Relaxed structures: Im-3m W(100) on Fm-3m LiF(100)

4 cells of W(100) on 5 of LiF(100), with [010] along [01-3]; the film is strained by −0.7% and −0.7% in the plane and +0.6% along its normal. The learned potential PET-MAD placed the film on the substrate, for up to three pairs of terminations. DFT then relaxed up to 6 Å on each side of the interface, with the rest of the substrate held and the rest of the film rigid, and the same atoms of each slab alone.

The interface (F45Li45W32), relaxed in r2SCAN+rVV10:
122
Lattice="2.8046 5.6093 0 -5.6093 2.8046 0 0 0 43.2" pbc="T T F"
F -1.398 1.402 6.899
F -4.202 4.207 6.899
F -1.398 4.207 6.899
F 1.407 4.207 6.899
F -1.398 7.011 6.899
Li -2.803 2.803 6.981
Li 0.001 2.803 6.981
Li -2.803 5.607 6.981
Li 0.001 5.607 6.981
Li -2.803 8.412 6.981
Li -1.398 1.404 8.915
F -5.607 2.804 8.925
F -2.802 2.804 8.925
F 0.003 2.804 8.925
Li -4.203 4.209 8.915
Li -1.398 4.209 8.915
Li 1.407 4.209 8.915
F -2.802 5.609 8.925
F 0.003 5.609 8.925
Li -1.398 7.013 8.915
Li 0 0 10.915
F -1.402 1.402 10.915
Li -2.805 2.805 10.915
Li 0 2.805 10.915
F -4.207 4.207 10.915
F -1.402 4.207 10.915
F 1.402 4.207 10.915
Li -2.805 5.609 10.915
Li 0 5.609 10.915
F -1.402 7.012 10.915
F 0 0 12.898
Li -1.402 1.402 12.898
F -2.805 2.805 12.898
F 0 2.805 12.898
Li -4.207 4.207 12.898
Li -1.402 4.207 12.898
Li 1.402 4.207 12.898
F -2.805 5.609 12.898
F 0 5.609 12.898
Li -1.402 7.012 12.898
Li 0 0 14.881
F -1.402 1.402 14.881
Li -2.805 2.805 14.881
Li 0 2.805 14.881
F -4.207 4.207 14.881
F -1.402 4.207 14.881
F 1.402 4.207 14.881
Li -2.805 5.609 14.881
Li 0 5.609 14.881
F -1.402 7.012 14.881
F 0 0 16.864
Li -1.402 1.402 16.864
F -2.805 2.805 16.864
F 0 2.805 16.864
Li -4.207 4.207 16.864
Li -1.402 4.207 16.864
Li 1.402 4.207 16.864
F -2.805 5.609 16.864
F 0 5.609 16.864
Li -1.402 7.012 16.864
Li 0.002 0.014 18.858
F -1.413 1.398 18.855
Li -2.805 2.805 18.851
Li -0.003 2.791 18.858
F -4.197 4.212 18.855
F -1.397 4.197 18.855
F 1.402 4.207 18.857
Li -2.791 5.606 18.858
Li -0.014 5.612 18.858
F -1.407 7.022 18.855
F 0.014 0.045 20.849
F -0.014 2.76 20.848
Li 1.402 4.206 20.787
F -2.76 5.596 20.849
F -0.045 5.624 20.849
Li -1.441 1.404 20.859
F -2.805 2.806 20.877
Li -4.169 4.206 20.858
Li -1.404 4.169 20.86
Li -1.401 7.051 20.858
F 1.402 4.207 22.602
Li 0.126 2.796 22.83
Li -0.006 5.481 22.829
Li 2.675 5.615 22.828
Li -2.795 5.737 22.829
F -1.516 1.297 22.952
F -1.296 4.095 22.953
F -4.091 4.316 22.956
F -1.51 7.128 22.955
Li -2.805 2.806 23.126
W -0.808 3.738 25.372
W -3.734 4.803 25.371
W 0.931 6.417 25.372
W -1.999 7.487 25.371
W -2.805 2.808 26.812
W 1.402 4.21 26.789
W 0 1.406 26.894
W -1.403 5.613 26.894
W -0.704 3.523 28.476
W -3.52 4.909 28.476
W 0.715 6.316 28.476
W -2.101 7.702 28.476
W -0.001 1.406 30.046
W -2.805 2.808 30.03
W 1.402 4.21 30.028
W -1.403 5.613 30.046
W -0.701 3.509 31.644
W -3.506 4.912 31.644
W 0.701 6.314 31.644
W -2.104 7.716 31.644
W 0 1.407 33.199
W -2.804 2.809 33.199
W 1.403 4.211 33.199
W -1.402 5.614 33.199
W -0.699 3.512 34.852
W -3.504 4.914 34.852
W 0.703 6.316 34.852
W -2.101 7.719 34.852
W 0.008 1.408 36.267
W -2.797 2.811 36.267
W 1.41 4.213 36.267
W -1.394 5.615 36.267

The strained slab of Im-3m W(100) alone (W32), relaxed in r2SCAN+rVV10:
32
Lattice="2.8046 5.6093 0 -5.6093 2.8046 0 0 0 24" pbc="T T F"
W -0.781 3.773 6.553
W -3.425 4.688 6.553
W 0.782 6.091 6.553
W -2.184 7.98 6.553
W -0.011 1.46 8.049
W -2.794 2.795 8.05
W 1.413 4.197 8.049
W -1.414 5.666 8.049
W -0.705 3.541 9.649
W -3.502 4.921 9.649
W 0.705 6.323 9.649
W -2.107 7.748 9.649
W 0 1.425 11.225
W -2.805 2.829 11.225
W 1.402 4.232 11.225
W -1.402 5.632 11.225
W -0.701 3.53 12.827
W -3.506 4.932 12.827
W 0.701 6.334 12.827
W -2.103 7.737 12.827
W 0.001 1.427 14.382
W -2.804 2.829 14.382
W 1.403 4.232 14.382
W -1.402 5.634 14.382
W -0.699 3.532 16.034
W -3.503 4.934 16.034
W 0.704 6.337 16.034
W -2.101 7.739 16.034
W 0.008 1.429 17.45
W -2.796 2.831 17.45
W 1.411 4.233 17.45
W -1.394 5.636 17.45
